Relaxed structures: amorphous In50Ga38Sn12 oxide

A learned potential made each cell by melting and quenching, and DFT then relaxed it at 0 K.

A cell of the glass, with its volume free (Ga14In20O61Sn5), relaxed in r2SCAN+rVV10:
100
Lattice="10.8316 0 0 0 10.8316 0 0 0 10.8316" pbc="T T T"
In 2.096 8.044 0.079
O 3.185 10.105 0.094
O 5.676 1.333 0.151
Ga 7.845 8.548 0.28
In 10.157 10.396 0.329
O 0.937 0.881 0.376
Ga 4.973 10.473 0.354
O 0.888 6.288 0.48
O 2.929 4.224 0.652
Sn 1.68 2.721 0.803
Ga 9.951 6.116 0.965
O 3.822 7.39 1.105
O 8.354 3.152 1.21
In 7.474 1.225 1.304
O 6.871 7.221 1.336
O 9.463 7.849 1.303
O 8.259 10.139 1.263
O 5.606 4.443 1.497
O 0.839 9.189 1.525
In 3.764 5.467 1.984
In 2.309 10.587 1.975
O 2.834 1.736 2.231
O 4.741 9.921 2.208
Sn 5.387 7.965 2.374
O 9.705 1.185 2.602
Sn 9.615 3.185 2.721
O 9.893 5.252 2.67
O 0.79 3.268 2.752
Ga 10.414 8.258 2.883
O 6.467 1.82 3.085
In 6.353 3.957 3.367
O 1.149 7.284 3.542
O 4.343 6.755 3.584
In 1.106 5.25 3.743
O 3.005 4.291 3.793
O 9.104 7.635 4.121
O 6.202 8.719 4.14
O 0.03 9.645 4.088
O 2.623 10.647 4.094
Ga 10.008 0.394 4.229
In 2.145 2.068 4.207
O 6.749 5.834 4.233
O 8.373 3.439 4.281
In 4.714 10.216 4.352
In 8.748 5.671 4.657
In 1.797 8.758 4.88
O 8.392 0.044 5.022
In 7.107 1.686 5.084
O 0.265 1.571 5.203
O 10.7 4.938 5.335
O 5.582 3.564 5.367
In 8.058 8.87 5.393
Ga 3.831 4.246 5.517
In 5.362 6.937 5.541
O 5.336 0.733 5.656
O 3.819 8.729 5.678
O 2.756 2.83 6.081
O 3.406 5.903 6.225
O 8.407 5.112 6.811
O 6.827 7.978 6.803
O 9.557 8.092 6.894
O 1.475 9.033 6.927
Ga 0.064 1.56 7.051
Ga 10.259 4.6 7.058
O 7.361 1.927 7.235
O 5.648 5.699 7.362
O 9.831 0.105 7.508
In 6.608 3.922 7.453
Ga 3.269 9.091 7.457
In 5.334 0.901 7.69
O 10.04 2.979 7.845
O 1.544 1.318 8.066
Ga 2.776 2.72 8.054
In 8.602 6.722 8.144
Sn 10.645 9.173 8.108
O 6.811 10.342 8.14
O 4.69 2.8 8.205
Sn 3.847 5.971 8.308
O 4.455 7.987 8.33
O 3.682 10.65 8.331
Ga 8.254 0.629 8.4
O 10.561 5.798 8.422
O 2.35 4.452 8.471
Ga 6.202 8.608 8.6
O 2.239 6.893 9.161
O 7.05 3.757 9.527
O 7.258 7.324 9.518
Ga 2.227 0.334 9.6
O 1.08 9.605 9.568
Ga 1.126 5.339 9.654
O 9.248 9.148 9.652
O 4.792 5.286 9.944
In 9.115 3.35 9.982
O 8.822 1.217 10.053
O 2.962 2.064 10.056
In 4.772 3.219 10.473
O 0.303 3.744 10.545
O 8.831 5.451 10.536
O 6.103 9.262 10.479
In 6.712 5.581 10.76

A cell of the glass, with its volume free (Ga15In19O59Sn4), relaxed in r2SCAN+rVV10:
97
Lattice="10.6807 0 0 0 10.6807 0 0 0 10.6807" pbc="T T T"
In 3.249 4.465 0.223
In 10.539 1.625 0.388
O 9.533 3.324 0.474
O 7.777 5.416 0.519
O 2.205 2.636 0.556
Sn 6.18 6.55 0.812
Ga 8.135 9.553 0.828
Ga 0.346 7.385 0.889
In 5.777 0.901 1.016
Ga 2.678 0.852 1.19
Ga 3.287 8.466 1.28
O 9.594 8.491 1.47
O 0.016 5.764 1.703
O 7.009 8.184 1.714
O 3.938 10.173 1.806
O 2.721 5.475 1.91
O 4.581 7.323 1.871
O 1.62 8.228 1.869
In 8.969 4.535 2.043
O 7.349 10.642 2.257
O 10.009 1.179 2.365
O 5.546 4.907 2.445
O 4.999 1.915 2.672
O 7.699 3.016 2.817
O 2.061 1.026 2.937
Ga 1.323 4.943 2.955
Sn 4.115 5.968 3.384
In 9.73 7.657 3.446
Ga 6.539 8.726 3.445
Sn 8.302 1.252 3.51
Ga 5.958 3.348 3.461
O 0.264 3.521 3.566
O 8.664 5.812 3.67
Ga 0.506 1.556 3.809
In 3.783 0.344 3.892
O 2.987 4.445 4.227
O 0.654 6.193 4.24
O 5.678 7.137 4.234
O 8.088 8.584 4.499
O 5.419 9.762 4.53
O 3.135 7.234 4.646
O 9.674 0.629 4.813
O 6.956 1.534 4.988
O 0.094 8.659 5.015
O 6.179 4.278 5.145
In 7.233 6.178 5.193
In 10.206 4.771 5.269
O 4.25 1.735 5.428
Ga 1.462 7.473 5.36
O 2.91 9.71 5.486
O 1.333 1.556 5.565
O 9.149 3.105 5.748
In 2.784 3.11 5.771
In 4.524 8.177 5.912
In 9.218 9.649 6.064
In 5.71 0.407 6.25
O 8.898 5.942 6.36
In 7.248 3.061 6.522
O 1.079 3.995 6.743
Ga 1.868 10.632 6.663
O 6.459 7.342 6.86
In 10.375 2.068 7.042
O 1.013 6.859 7.1
O 0.032 0.014 7.326
O 7.564 10.383 7.311
O 3.804 6.807 7.494
O 5.159 9.473 7.583
O 2.918 0.96 7.858
O 6.039 1.695 7.852
In 9.75 6.764 8.019
O 8.994 8.607 8.105
O 2.001 9.223 8.135
O 6.568 4.298 8.24
Ga 6.982 8.71 8.168
O 8.616 2.243 8.318
In 5.53 6.126 8.386
Ga 0.845 4.335 8.585
Sn 2.259 7.273 8.683
O 9.821 4.936 8.839
Ga 7.58 0.827 8.992
O 0.731 2.506 8.964
O 3.676 3.411 8.988
In 3.821 10.024 9.035
Ga 5.423 2.94 9.055
In 0.092 9.718 9.207
Ga 2.503 1.941 9.383
O 1.955 5.45 9.534
O 6.601 7.496 9.591
In 8.199 3.919 9.72
O 0.421 7.678 9.733
O 3.464 8.23 10.104
O 9.22 0.056 10.248
O 6.745 10.24 10.197
O 4.047 0.961 10.347
O 6.646 2.367 10.349
O 4.99 5.406 10.314
O 1.41 0.26 10.523

A cell of the glass, with its volume free (Ga15In19O61Sn5), relaxed in r2SCAN+rVV10:
100
Lattice="10.8412 0 0 0 10.8412 0 0 0 10.8412" pbc="T T T"
O 7.71 1.346 0.01
In 6.716 3.278 0.013
O 4.808 7.743 0.338
O 1.738 3.79 0.392
Ga 6.318 6.645 0.386
O 4.732 2.688 0.617
In 3.791 4.506 0.571
Ga 10.606 9.179 0.751
O 9.42 7.764 0.915
O 5.003 10.511 0.933
O 10.281 2.317 1.037
Ga 4.021 1.169 1.3
O 2.222 0.886 1.405
O 7.599 9.847 1.418
O 1.261 8.342 1.58
In 3.262 7.806 1.719
Ga 8.517 4.959 1.812
In 8.86 0.989 1.853
O 7.496 3.386 2.034
O 7.293 6.413 1.986
O 10.45 10.479 2.045
In 0.527 3.677 2.109
O 3.151 5.797 2.075
Ga 8.03 8.234 2.27
O 10.157 5.312 2.541
In 5.886 10.254 2.926
In 1.602 10.413 2.888
O 4.857 1.319 3.059
In 0.136 7.294 3.119
O 3.622 9.215 3.152
O 5.289 4.632 3.369
O 6.435 8.319 3.378
O 7.529 0.913 3.538
Sn 6.213 2.822 3.607
O 1.847 3.349 3.614
O 9.221 8.293 3.668
In 3.237 4.943 4.009
O 10.237 1.769 4.149
In 6.249 6.352 4.138
O 0.945 9.021 4.192
O 1.489 6.241 4.255
O 2.371 0.715 4.498
Ga 1.118 2.072 4.767
O 7.741 3.238 4.829
Ga 3.988 8.652 4.92
O 8.125 6.217 4.989
O 4.381 6.815 5.033
Ga 4.108 0.962 5.119
O 5.161 10.157 5.121
O 4.856 2.702 5.178
Sn 8.631 1.375 5.341
Ga 8.831 7.912 5.451
O 2.605 4.582 6.017
Ga 1.063 9.019 5.959
Sn 0.912 5.809 6.104
O 10.575 7.557 6.079
O 10.438 4.385 6.173
O 6.855 1.142 6.343
In 8.335 4.613 6.316
O 2.913 9.046 6.338
O 9.422 10.523 6.277
O 1.073 1.963 6.589
O 7.398 8.37 6.568
O 6.184 5.063 6.685
O 3.984 1.031 7.024
In 6.391 10.138 7.018
O 8.856 2.589 7.096
In 5.742 2.832 7.106
In 4.033 5.578 7.116
Ga 10.628 2.929 7.497
O 1.828 6.689 7.616
O 0.927 9.706 7.67
In 2.669 2.542 7.84
In 6.832 6.811 7.869
O 8.633 5.819 8.099
O 4.826 7.208 8.07
O 4.223 3.786 8.213
In 3.157 10.268 8.229
Sn 9.925 10.264 8.273
O 1.029 3.82 8.534
O 7.945 10.634 8.71
O 6.894 2.842 8.837
Ga 0.952 7.908 8.755
O 9.901 8.261 8.772
O 5.255 9.913 8.755
O 10.184 1.514 8.89
Ga 8.289 1.682 8.963
O 2.427 1.095 9.326
Ga 3.858 7.435 9.587
O 2.507 8.665 9.552
Ga 1.381 5.006 9.846
O 3.056 5.794 9.911
Sn 9.175 6.664 9.899
O 7.28 7.552 9.912
O 0.342 6.479 10.009
O 10.818 10.264 10.17
In 6.566 10.236 10.416
In 0.842 1.346 10.626
O 5.678 5.069 10.682
O 8.58 4.946 10.81

A cell of the glass, with its volume free (Ga15In19O59Sn4), relaxed in r2SCAN+rVV10:
97
Lattice="10.7807 0 0 0 10.7807 0 0 0 10.7807" pbc="T T T"
O 3.405 6.075 0.055
In 6.033 8.091 0.089
O 4.727 1.015 0.441
O 4.078 8.658 0.534
O 8.261 1.552 0.642
Ga 2.055 4.515 0.621
O 6.128 5.776 0.569
In 10.347 6.31 0.798
O 2.34 0.114 1.026
O 1.136 7.849 1.022
In 8.542 10.171 1.139
Ga 4.061 10.304 1.341
Ga 3.011 7.273 1.587
O 10.641 10.267 1.682
O 7.117 8.667 1.825
O 1.908 3.028 1.893
In 8.667 3.4 1.853
Sn 0.926 1.258 2.02
O 10.019 4.911 2.258
O 2.16 5.513 2.258
O 9.582 7.768 2.296
Ga 5.766 5.63 2.412
O 4.609 6.995 2.653
O 4.893 4.086 2.779
O 10.09 2.096 2.884
Sn 0.54 8.685 2.909
O 2.536 8.523 3.019
O 4.547 10.218 3.084
O 7.89 0.121 3.173
Ga 3.089 3.688 3.18
Ga 7.932 7.635 3.201
O 7.29 5.859 3.434
O 7.629 2.961 3.639
Ga 6.265 10.277 3.697
O 1.638 0.47 3.757
O 3.772 2.096 3.846
In 0.512 5.167 3.803
Ga 8.763 1.499 4.043
In 5.674 2.771 4.349
O 0.734 7.136 4.419
In 4.154 8.046 4.356
O 6.472 8.616 4.459
O 10.342 9.607 4.463
Ga 3.409 0.461 4.623
O 2.179 4.306 4.729
O 5.528 0.677 5.008
O 8.684 7.44 4.993
O 9.881 4.494 5.317
In 8.002 5.445 5.535
In 0.553 0.419 5.572
O 3.756 9.594 5.643
O 9.47 1.361 5.743
Sn 10.443 8.071 5.813
O 4.843 3.957 5.889
O 4.03 6.702 5.932
Ga 3.328 5.025 6.012
Ga 7.355 8.423 6.131
O 6.969 2.272 6.301
O 2.458 0.814 6.367
O 6.668 6.763 6.526
Ga 5.944 0.724 6.792
O 0.883 9.384 6.751
Ga 8.658 2.528 7.081
In 0.203 4.624 7.108
O 10.322 6.579 7.206
O 8.973 8.862 7.174
O 6.596 9.842 7.168
O 2.142 5.1 7.45
Sn 2.753 9.71 7.402
O 7.858 4.396 7.51
Ga 5.159 6.969 7.622
In 5.751 3.552 7.689
O 10.299 2.911 7.94
O 3.755 8.109 8.215
O 5.172 1.506 8.279
O 4.657 5.312 8.432
O 8.189 1.454 8.634
In 8.109 10.141 8.621
In 9.99 7.845 8.824
In 2.422 6.495 9.017
O 6.475 7.234 9.054
O 1.204 8.147 9.104
O 2.356 10.683 9.098
In 7.599 5.386 9.57
O 6.208 3.616 9.791
In 9.732 2.36 9.906
O 9.731 9.732 9.939
In 6.44 1.486 10.192
In 2.948 1.559 10.155
O 0.856 5.27 10.201
O 8.9 6.886 10.228
Ga 4.766 4.822 10.294
O 6.934 10.092 10.333
O 3.334 3.556 10.365
In 1.062 9.694 10.539
O 0.677 1.667 10.731
O 8.908 4.127 10.676
